Relaxed structures: P63/mmc Ti2AlC(0001) on Fm-3m Cs2PtCl6(100)

20 cells of Ti2AlC(0001) on 3 of Cs2PtCl6(100), with [1-100] along [001]; the film is strained by −0.2% and −4.0% in the plane and +1.2% along its normal. The learned potential PET-MAD placed the film on the substrate, for up to three pairs of terminations. DFT then relaxed up to 6 Å on each side of the interface, with the rest of the substrate held and the rest of the film rigid, and the same atoms of each slab alone.

The strained slab of P63/mmc Ti2AlC(0001) alone (40 Al, 40 C and 80 Ti atoms), relaxed in r2SCAN+rVV10:
160
Lattice="7.1792 7.1792 0 -14.3585 7.1792 0 0 0 25.6" pbc="T T F"
Ti -2.959 2.063 7.053
Ti -0.087 2.781 7.053
Ti 2.785 3.498 7.053
Ti -5.112 4.216 7.053
Ti -2.241 4.934 7.053
Ti -10.138 5.652 7.053
Ti 0.631 5.652 7.053
Ti -7.266 6.37 7.053
Ti 3.503 6.37 7.053
Ti -4.394 7.088 7.053
Ti 6.374 7.088 7.053
Ti -12.292 7.806 7.053
Ti -1.523 7.806 7.053
Ti -9.42 8.524 7.053
Ti 1.349 8.524 7.053
Ti -6.548 9.242 7.053
Ti -3.677 9.96 7.053
Ti -0.805 10.678 7.053
Ti -8.702 11.396 7.053
Ti -5.83 12.114 7.053
C 0.396 1.111 8.204
C -4.629 2.546 8.204
C -1.758 3.264 8.204
C 1.114 3.982 8.204
C -6.783 4.7 8.204
C 3.986 4.7 8.204
C -3.911 5.418 8.204
C -11.809 6.136 8.204
C -1.04 6.136 8.204
C -8.937 6.854 8.204
C 1.832 6.854 8.204
C -6.065 7.572 8.204
C 4.704 7.572 8.204
C -3.193 8.29 8.204
C -11.091 9.008 8.204
C -0.322 9.008 8.204
C -8.219 9.726 8.204
C -5.347 10.444 8.204
C -2.476 11.162 8.204
C -7.501 12.597 8.204
Ti -1.274 1.595 9.387
Ti 1.598 2.313 9.387
Ti -3.427 3.748 9.387
Ti -0.556 4.466 9.387
Ti -8.453 5.184 9.387
Ti 2.316 5.184 9.387
Ti -5.581 5.902 9.387
Ti 5.188 5.902 9.387
Ti -2.709 6.62 9.387
Ti -10.607 7.338 9.387
Ti 0.162 7.338 9.387
Ti -7.735 8.056 9.387
Ti 3.034 8.056 9.387
Ti -4.863 8.774 9.387
Ti -1.992 9.492 9.387
Ti -9.889 10.21 9.387
Ti 0.88 10.21 9.387
Ti -7.017 10.928 9.387
Ti -4.145 11.646 9.387
Ti -6.299 13.799 9.387
Al -2.925 2.097 11.675
Al -0.053 2.815 11.675
Al 2.819 3.533 11.675
Al -5.078 4.251 11.675
Al -2.207 4.969 11.675
Al -10.104 5.687 11.675
Al 0.665 5.687 11.675
Al -7.232 6.405 11.675
Al 3.537 6.405 11.675
Al -4.361 7.123 11.675
Al 6.408 7.123 11.675
Al -12.258 7.841 11.675
Al -1.489 7.841 11.675
Al -9.386 8.559 11.675
Al 1.383 8.559 11.675
Al -6.514 9.277 11.675
Al -3.643 9.995 11.675
Al -0.771 10.713 11.675
Al -8.668 11.43 11.675
Al -5.796 12.148 11.675
Ti -1.256 1.612 13.941
Ti 1.616 2.33 13.941
Ti -3.409 3.766 13.941
Ti -0.538 4.484 13.941
Ti -8.435 5.202 13.941
Ti 2.334 5.202 13.941
Ti -5.563 5.92 13.941
Ti 5.206 5.92 13.941
Ti -2.691 6.638 13.941
Ti -10.589 7.356 13.941
Ti 0.18 7.356 13.941
Ti -7.717 8.074 13.941
Ti 3.052 8.074 13.941
Ti -4.845 8.792 13.941
Ti -1.973 9.51 13.941
Ti -9.871 10.227 13.941
Ti 0.898 10.227 13.941
Ti -6.999 10.945 13.941
Ti -4.127 11.663 13.941
Ti -6.281 13.817 13.941
C 0.416 1.128 15.107
C -4.61 2.564 15.107
C -1.738 3.282 15.107
C 1.134 4 15.107
C -6.764 4.718 15.107
C 4.005 4.718 15.107
C -3.892 5.436 15.107
C -11.789 6.154 15.107
C -1.02 6.154 15.107
C -8.917 6.872 15.107
C 1.852 6.872 15.107
C -6.046 7.59 15.107
C 4.723 7.59 15.107
C -3.174 8.308 15.107
C -11.071 9.026 15.107
C -0.302 9.026 15.107
C -8.199 9.744 15.107
C -5.328 10.461 15.107
C -2.456 11.179 15.107
C -7.482 12.615 15.107
Ti -2.94 2.082 16.282
Ti -0.068 2.8 16.282
Ti 2.804 3.518 16.282
Ti -5.093 4.236 16.282
Ti -2.222 4.954 16.282
Ti -10.119 5.672 16.282
Ti 0.65 5.672 16.282
Ti -7.247 6.39 16.282
Ti 3.522 6.39 16.282
Ti -4.375 7.108 16.282
Ti 6.393 7.108 16.282
Ti -12.273 7.826 16.282
Ti -1.504 7.826 16.282
Ti -9.401 8.544 16.282
Ti 1.368 8.544 16.282
Ti -6.529 9.262 16.282
Ti -3.658 9.979 16.282
Ti -0.786 10.697 16.282
Ti -8.683 11.415 16.282
Ti -5.811 12.133 16.282
Al -1.272 1.593 18.538
Al 1.599 2.311 18.538
Al -3.426 3.747 18.538
Al -0.554 4.465 18.538
Al -8.451 5.183 18.538
Al 2.317 5.183 18.538
Al -5.58 5.901 18.538
Al 5.189 5.901 18.538
Al -2.708 6.619 18.538
Al -10.605 7.337 18.538
Al 0.164 7.337 18.538
Al -7.734 8.055 18.538
Al 3.035 8.055 18.538
Al -4.862 8.773 18.538
Al -1.99 9.491 18.538
Al -9.887 10.209 18.538
Al 0.882 10.209 18.538
Al -7.016 10.927 18.538
Al -4.144 11.644 18.538
Al -6.298 13.798 18.538

The interface (40 Al, 40 C, 72 Cl, 24 Cs, 12 Pt and 80 Ti atoms), relaxed in r2SCAN+rVV10:
268
Lattice="7.1792 7.1792 0 -14.3585 7.1792 0 0 0 48" pbc="T T F"
Cl -3.593 3.583 6.503
Cl -10.772 10.762 6.503
Cl -3.593 10.762 6.503
Cs -10.775 7.176 6.614
Cs -3.596 7.176 6.614
Cs 3.584 7.176 6.614
Cl -1.928 1.936 8.865
Cl 1.931 1.933 8.871
Pt -3.589 3.585 8.854
Cl -9.109 5.236 8.863
Cl -5.253 5.231 8.865
Cl -1.93 5.236 8.863
Cl 1.926 5.231 8.865
Cl -9.107 9.115 8.865
Cl -5.248 9.112 8.871
Cl -1.928 9.115 8.865
Cl 1.931 9.113 8.871
Pt -10.768 10.765 8.854
Pt -3.589 10.765 8.854
Cl -9.109 12.415 8.863
Cl -5.253 12.41 8.865
Cl -3.587 3.588 11.189
Cl -10.766 10.767 11.189
Cl -3.587 10.767 11.189
Cs 0.002 3.587 11.411
Cs -7.177 10.766 11.411
Cs 0.002 10.766 11.411
Cs -10.768 7.175 11.468
Cs -3.588 7.175 11.468
Cs 3.591 7.175 11.468
Cl -7.181 7.177 11.666
Cl -0.002 7.177 11.666
Cl 7.177 7.177 11.666
Pt 0 0 14.005
Cl -1.654 1.654 14.005
Cl 1.654 1.654 14.005
Cl -8.833 5.526 14.005
Cl -5.526 5.526 14.005
Cl -1.654 5.526 14.005
Cl 1.654 5.526 14.005
Cl 5.526 5.526 14.005
Pt -7.179 7.179 14.005
Pt 0 7.179 14.005
Cl -8.833 8.833 14.005
Cl -5.526 8.833 14.005
Cl -1.654 8.833 14.005
Cl 1.654 8.833 14.005
Cl -5.526 12.705 14.005
Cl 0 0 16.344
Cl -7.179 7.179 16.344
Cl 0 7.179 16.344
Cs -7.179 3.59 16.544
Cs 0 3.59 16.544
Cs -10.769 7.179 16.544
Cs -3.59 7.179 16.544
Cs 3.59 7.179 16.544
Cs -7.179 10.769 16.544
Cl -3.59 3.59 16.743
Cl 3.59 3.59 16.743
Cl -3.59 10.769 16.743
Cl -1.936 1.936 19.082
Cl 1.936 1.936 19.082
Pt -3.59 3.59 19.082
Pt 3.59 3.59 19.082
Cl -9.115 5.243 19.082
Cl -5.243 5.243 19.082
Cl -1.936 5.243 19.082
Cl 1.936 5.243 19.082
Cl 5.243 5.243 19.082
Cl -9.115 9.115 19.082
Cl -5.243 9.115 19.082
Cl -1.936 9.115 19.082
Cl 1.936 9.115 19.082
Pt -3.59 10.769 19.082
Cl -5.243 12.423 19.082
Cl -3.592 3.592 21.422
Cl 3.587 3.589 21.421
Cl -3.589 10.77 21.421
Cl 0.003 0.008 21.588
Cs -7.18 3.597 21.605
Cs -0.004 3.606 21.598
Cs -10.761 7.184 21.622
Cl -7.184 7.193 21.639
Cs -3.599 7.189 21.646
Cs 3.553 7.177 21.615
Cs -7.18 10.756 21.582
Cl -0.017 7.175 21.687
Pt 7.151 7.174 24.006
Cl -1.692 1.614 24.11
Cl 5.489 5.553 24.078
Pt -7.196 7.215 24.087
Pt -0.02 7.181 24.122
Cl -5.541 12.738 24.144
Cl -8.859 5.589 24.194
Cl -5.518 5.606 24.194
Cl -12.723 8.79 24.169
Cl -8.869 8.822 24.222
Cl -5.544 8.84 24.239
Cl -1.675 8.813 24.218
Cl 1.655 8.79 24.229
Cl 1.628 5.548 24.262
Cl -1.689 5.569 24.251
Cs -7.175 3.65 26.22
Cs -7.251 10.875 26.242
Cs -0.069 3.496 26.261
Cl 6.203 6.92 27.712
Cl -0.501 7.826 28.014
Cl -8.051 7.647 28.506
Al 6.014 6.714 29.912
Al -3.306 1.71 30.029
Al 2.389 3.11 30.017
Al -5.412 3.779 30.027
Al -2.532 4.513 30.047
Al -7.474 5.712 30.035
Al 3.125 5.91 30.034
Al -4.62 6.669 30.042
Al -12.605 7.342 30.023
Al -1.806 7.366 29.985
Al 1.022 8.08 29.977
Al -10.033 8.229 30.032
Al -6.645 9.053 30.027
Al -3.938 9.565 30.001
Al -6.101 11.758 30.04
Al -0.49 2.462 30.086
Al 0.322 5.207 30.121
Al -1.208 10.347 30.058
Al -9.145 11.046 30.068
Al -3.324 12.4 30.069
Ti -1.64 1.167 32.236
Ti 4.819 5.48 32.247
Ti -0.184 6.895 32.233
Ti -2.344 9.058 32.247
Ti 0.521 9.778 32.233
Ti -6.659 13.364 32.236
Ti 1.242 1.872 32.269
Ti -3.775 3.33 32.287
Ti -0.907 4.031 32.331
Ti 1.968 4.729 32.314
Ti -8.808 4.775 32.292
Ti -5.92 5.479 32.278
Ti -3.05 6.187 32.284
Ti -10.948 6.904 32.285
Ti -8.089 7.63 32.282
Ti 2.674 7.623 32.256
Ti -5.215 8.339 32.27
Ti -10.248 9.78 32.291
Ti -7.382 10.498 32.258
Ti -4.5 11.202 32.286
C 0.036 0.674 33.426
C -7.13 4.271 33.447
C 1.484 6.42 33.442
C -6.416 7.146 33.446
C 4.343 7.146 33.432
C -3.54 7.862 33.447
C -0.673 8.581 33.421
C -8.572 9.299 33.448
C 2.191 9.295 33.438
C -7.859 12.171 33.429
C -4.987 12.885 33.445
C -2.115 2.826 33.465
C 0.762 3.539 33.48
C 3.64 4.272 33.467
C -4.258 4.996 33.461
C -1.388 5.71 33.461
C -9.284 6.433 33.462
C -11.448 8.573 33.462
C -5.704 10.013 33.45
C -2.823 10.73 33.453
Ti -0.445 2.332 34.615
Ti 2.433 3.061 34.622
Ti -5.467 3.783 34.602
Ti -2.593 4.507 34.622
Ti 0.281 5.229 34.624
Ti -7.612 5.944 34.612
Ti 3.15 5.948 34.609
Ti -4.745 6.665 34.611
Ti 6.016 6.658 34.592
Ti -12.654 7.37 34.601
Ti -1.868 7.385 34.605
Ti -9.772 8.098 34.616
Ti 0.988 8.093 34.594
Ti -6.902 8.814 34.608
Ti 3.857 8.809 34.604
Ti -4.028 9.53 34.605
Ti -1.152 10.246 34.596
Ti -9.047 10.972 34.607
Ti -6.188 11.686 34.599
Ti -3.313 12.403 34.612
Al -1.66 1.133 36.9
Al 1.212 1.851 36.9
Al -3.814 3.287 36.9
Al -0.942 4.005 36.9
Al -8.839 4.723 36.9
Al 1.93 4.723 36.9
Al -5.968 5.441 36.9
Al 4.801 5.441 36.9
Al -3.096 6.159 36.9
Al -10.993 6.877 36.9
Al -0.224 6.877 36.9
Al -8.121 7.595 36.9
Al 2.648 7.594 36.9
Al -5.249 8.312 36.9
Al -2.378 9.03 36.9
Al -10.275 9.748 36.9
Al 0.494 9.748 36.9
Al -7.403 10.466 36.9
Al -4.532 11.184 36.9
Al -6.685 13.338 36.9
Ti -0.456 2.334 39.172
Ti 2.416 3.052 39.172
Ti -5.481 3.77 39.172
Ti -2.609 4.488 39.172
Ti 0.262 5.206 39.172
Ti -7.635 5.924 39.172
Ti 3.134 5.924 39.172
Ti -4.763 6.642 39.172
Ti 6.006 6.642 39.172
Ti -12.66 7.36 39.172
Ti -1.891 7.36 39.172
Ti -9.789 8.078 39.172
Ti 0.98 8.078 39.172
Ti -6.917 8.796 39.172
Ti 3.852 8.795 39.172
Ti -4.045 9.514 39.172
Ti -1.174 10.231 39.172
Ti -9.071 10.949 39.172
Ti -6.199 11.667 39.172
Ti -3.327 12.385 39.172
C 0.029 0.664 40.336
C -2.125 2.818 40.336
C 0.747 3.536 40.336
C -7.15 4.254 40.336
C 3.619 4.254 40.336
C -4.279 4.972 40.336
C -1.407 5.689 40.336
C -9.304 6.407 40.336
C 1.465 6.407 40.336
C -6.432 7.125 40.336
C 4.336 7.125 40.336
C -3.561 7.843 40.336
C -11.458 8.561 40.336
C -0.689 8.561 40.336
C -8.586 9.279 40.336
C 2.183 9.279 40.336
C -5.714 9.997 40.336
C -2.843 10.715 40.336
C -7.868 12.151 40.336
C -4.997 12.869 40.336
Ti -1.643 1.145 41.515
Ti 1.228 1.863 41.515
Ti -3.797 3.299 41.515
Ti -0.925 4.016 41.515
Ti -8.822 4.734 41.515
Ti 1.946 4.734 41.515
Ti -5.951 5.452 41.515
Ti 4.818 5.452 41.515
Ti -3.079 6.17 41.515
Ti -10.976 6.888 41.515
Ti -0.207 6.888 41.515
Ti -8.104 7.606 41.515
Ti 2.664 7.606 41.515
Ti -5.233 8.324 41.515
Ti -2.361 9.042 41.515
Ti -10.258 9.76 41.515
Ti 0.511 9.76 41.515
Ti -7.387 10.478 41.515
Ti -4.515 11.196 41.515
Ti -6.669 13.349 41.515

The strained slab of P63/mmc Ti2AlC(0001) alone (40 Al, 40 C and 80 Ti atoms), relaxed in r2SCAN+rVV10:
160
Lattice="7.1792 7.1792 0 -14.3585 7.1792 0 0 0 25.6" pbc="T T F"
Al -3.307 1.679 7.053
Al -0.435 2.397 7.053
Al 2.436 3.115 7.053
Al -5.461 3.833 7.053
Al -2.589 4.551 7.053
Al -10.486 5.269 7.053
Al 0.283 5.268 7.053
Al -7.614 5.987 7.053
Al 3.155 5.986 7.053
Al -4.743 6.704 7.053
Al 6.026 6.704 7.053
Al -12.64 7.422 7.053
Al -1.871 7.422 7.053
Al -9.768 8.14 7.053
Al 1.001 8.14 7.053
Al -6.896 8.858 7.053
Al -4.025 9.576 7.053
Al -1.153 10.294 7.053
Al -9.05 11.012 7.053
Al -6.179 11.73 7.053
Ti -1.647 1.185 9.302
Ti 1.224 1.903 9.302
Ti -3.801 3.339 9.302
Ti -0.929 4.057 9.302
Ti -8.827 4.775 9.302
Ti 1.942 4.775 9.302
Ti -5.955 5.493 9.302
Ti 4.814 5.493 9.302
Ti -3.083 6.211 9.302
Ti -10.98 6.929 9.302
Ti -0.211 6.928 9.302
Ti -8.109 7.646 9.302
Ti 2.66 7.646 9.302
Ti -5.237 8.364 9.302
Ti -2.365 9.082 9.302
Ti -10.262 9.8 9.302
Ti 0.506 9.8 9.302
Ti -7.391 10.518 9.302
Ti -4.519 11.236 9.302
Ti -6.673 13.39 9.302
C 0.024 0.703 10.478
C -2.129 2.857 10.478
C 0.742 3.575 10.478
C -7.155 4.293 10.478
C 3.614 4.293 10.478
C -4.283 5.011 10.478
C -1.411 5.729 10.478
C -9.309 6.447 10.478
C 1.46 6.447 10.478
C -6.437 7.164 10.478
C 4.332 7.164 10.478
C -3.565 7.882 10.478
C -11.462 8.6 10.478
C -0.693 8.6 10.478
C -8.591 9.318 10.478
C 2.178 9.318 10.478
C -5.719 10.036 10.478
C -2.847 10.754 10.478
C -7.873 12.19 10.478
C -5.001 12.908 10.478
Ti -0.459 2.374 11.635
Ti 2.413 3.091 11.635
Ti -5.484 3.809 11.635
Ti -2.612 4.527 11.635
Ti 0.259 5.245 11.635
Ti -7.638 5.963 11.635
Ti 3.131 5.963 11.635
Ti -4.766 6.681 11.635
Ti 6.003 6.681 11.635
Ti -12.664 7.399 11.635
Ti -1.895 7.399 11.635
Ti -9.792 8.117 11.635
Ti 0.977 8.117 11.635
Ti -6.92 8.835 11.635
Ti 3.849 8.835 11.635
Ti -4.048 9.553 11.635
Ti -1.177 10.271 11.635
Ti -9.074 10.989 11.635
Ti -6.202 11.707 11.635
Ti -3.33 12.425 11.635
Al -1.672 1.164 13.924
Al 1.2 1.882 13.924
Al -3.826 3.318 13.924
Al -0.954 4.035 13.924
Al -8.851 4.753 13.924
Al 1.918 4.753 13.924
Al -5.98 5.471 13.924
Al 4.789 5.471 13.924
Al -3.108 6.189 13.924
Al -11.005 6.907 13.924
Al -0.236 6.907 13.924
Al -8.133 7.625 13.924
Al 2.635 7.625 13.924
Al -5.262 8.343 13.924
Al -2.39 9.061 13.924
Al -10.287 9.779 13.924
Al 0.482 9.779 13.924
Al -7.415 10.497 13.924
Al -4.544 11.215 13.924
Al -6.698 13.368 13.924
Ti -0.468 2.365 16.196
Ti 2.404 3.083 16.196
Ti -5.493 3.801 16.196
Ti -2.621 4.519 16.196
Ti 0.25 5.237 16.196
Ti -7.647 5.954 16.196
Ti 3.122 5.954 16.196
Ti -4.775 6.672 16.196
Ti 5.994 6.672 16.196
Ti -12.672 7.39 16.196
Ti -1.903 7.39 16.196
Ti -9.801 8.108 16.196
Ti 0.968 8.108 16.196
Ti -6.929 8.826 16.196
Ti 3.84 8.826 16.196
Ti -4.057 9.544 16.196
Ti -1.186 10.262 16.196
Ti -9.083 10.98 16.196
Ti -6.211 11.698 16.196
Ti -3.339 12.416 16.196
C 0.017 0.695 17.36
C -2.137 2.848 17.36
C 0.735 3.566 17.36
C -7.162 4.284 17.36
C 3.606 4.284 17.36
C -4.291 5.002 17.36
C -1.419 5.72 17.36
C -9.316 6.438 17.36
C 1.453 6.438 17.36
C -6.444 7.156 17.36
C 4.324 7.156 17.36
C -3.573 7.874 17.36
C -11.47 8.592 17.36
C -0.701 8.592 17.36
C -8.598 9.31 17.36
C 2.171 9.31 17.36
C -5.727 10.028 17.36
C -2.855 10.745 17.36
C -7.88 12.181 17.36
C -5.009 12.899 17.36
Ti -1.655 1.175 18.539
Ti 1.216 1.893 18.539
Ti -3.809 3.329 18.539
Ti -0.937 4.047 18.539
Ti -8.835 4.765 18.539
Ti 1.934 4.765 18.539
Ti -5.963 5.483 18.539
Ti 4.806 5.483 18.539
Ti -3.091 6.201 18.539
Ti -10.988 6.919 18.539
Ti -0.22 6.919 18.539
Ti -8.117 7.637 18.539
Ti 2.652 7.637 18.539
Ti -5.245 8.355 18.539
Ti -2.373 9.072 18.539
Ti -10.27 9.79 18.539
Ti 0.499 9.79 18.539
Ti -7.399 10.508 18.539
Ti -4.527 11.226 18.539
Ti -6.681 13.38 18.539
